Relaxed point defects in Hf2MoO6 (P-1)

Each is one defect in a periodic cell, named by the atoms that it adds and removes. Nearby atoms may have rearranged, and its site needn't be the most stable one. Unless it was free, the lattice is the bulk crystal's, which may come from another functional.

One Mo vacancy (Hf24Mo11O72, net moment 18 μB), relaxed in r2SCAN+U:
107
Lattice="5.0751 -6.006 -7.514 5.1148 6.1242 -7.51 13.2976 12.1323 0.0015" pbc="T T T"
O 21.347 11.311 -14.074
O 10.139 1.439 -13.374
O 20.09 9.32 -13.373
Hf 8.539 2.111 -12.473
Hf 11.756 2.084 -12.499
Hf 18.466 10.208 -12.474
Hf 15.128 6.165 -12.429
O 8.469 0.021 -11.561
O 18.469 12.178 -11.568
O 11.799 4.076 -11.527
O 15.103 4.115 -11.519
O 15.146 8.136 -11.543
O 18.432 8.14 -11.54
O 13.466 6.221 -10.986
O 16.778 6.23 -10.959
O 16.828 10.241 -11.016
O 20.093 10.245 -10.997
O 20.111 14.289 -11.016
O 10.15 2.156 -10.947
Hf 10.144 0.093 -10.121
Hf 10.149 4.103 -10.102
Hf 13.455 4.1 -10.123
Hf 13.481 8.19 -10.097
Hf 16.79 8.22 -10.131
Hf 16.823 12.223 -10.116
Hf 20.117 12.238 -10.108
O 15.112 9.061 -9.172
O 8.493 0.812 -9.108
O 11.807 0.854 -9.141
O 11.817 4.895 -9.087
O 11.835 8.918 -9.085
O 15.181 12.951 -9.109
O 18.464 13.006 -9.113
O 8.519 4.887 -9.027
O 15.074 4.898 -9.036
O 18.458 8.794 -9.046
O 6.803 -1.086 -8.409
O 10.179 -1.072 -8.406
O 6.886 2.93 -8.392
O 10.15 2.936 -8.39
O 13.484 2.917 -8.422
O 10.126 7.002 -8.362
O 13.515 7.012 -8.375
O 16.347 7.07 -8.431
O 16.862 11.016 -8.428
O 13.479 11.077 -8.397
O 16.783 15.081 -8.381
Mo 5.109 -1.992 -7.506
Mo 8.423 -1.92 -7.535
Mo 8.431 2.055 -7.5
Mo 11.742 2.065 -7.532
Mo 8.39 6.102 -7.488
Mo 11.759 6.132 -7.517
Mo 15.129 6.164 -7.548
Mo 11.776 10.2 -7.503
Mo 15.086 10.21 -7.535
Mo 15.095 14.185 -7.5
Mo 18.409 14.257 -7.529
O 6.734 -2.816 -6.654
O 10.004 5.253 -6.661
O 13.39 5.263 -6.673
O 6.655 1.249 -6.608
O 10.039 1.187 -6.638
O 7.173 5.194 -6.603
O 10.034 9.348 -6.614
O 13.368 9.329 -6.645
O 16.632 9.335 -6.644
O 13.339 13.337 -6.63
O 16.715 13.351 -6.626
O 5.06 3.471 -5.99
O 8.444 7.368 -5.999
O 14.999 7.378 -6.009
O 5.053 -0.741 -5.923
O 8.336 -0.687 -5.926
O 8.406 3.203 -5.863
O 11.683 3.346 -5.95
O 11.7 7.371 -5.949
O 11.71 11.411 -5.894
O 15.025 11.453 -5.927
Hf 3.4 0.027 -4.927
Hf 6.694 0.042 -4.919
Hf 3.405 4.048 -4.896
Hf 6.728 4.044 -4.905
Hf 10.037 4.075 -4.938
Hf 10.062 8.165 -4.913
Hf 13.368 8.162 -4.934
Hf 13.374 12.172 -4.915
O 6.74 6.035 -4.076
O 13.368 10.109 -4.089
O 3.406 -2.024 -4.019
O 3.424 2.02 -4.038
O 6.689 2.024 -4.019
O 10.052 6.044 -4.049
O 5.048 0.086 -3.468
O 5.086 4.125 -3.495
O 8.372 4.128 -3.492
O 8.415 8.15 -3.516
O 11.718 8.189 -3.508
O 15.049 12.243 -3.474
Hf 5.052 2.056 -2.561
Hf 8.39 6.099 -2.606
Hf 14.979 10.154 -2.562
Hf 15.038 14.223 -2.625
Hf 11.762 10.181 -2.536
O 3.427 2.945 -1.663
O 13.379 10.825 -1.661
O 2.17 0.954 -0.961
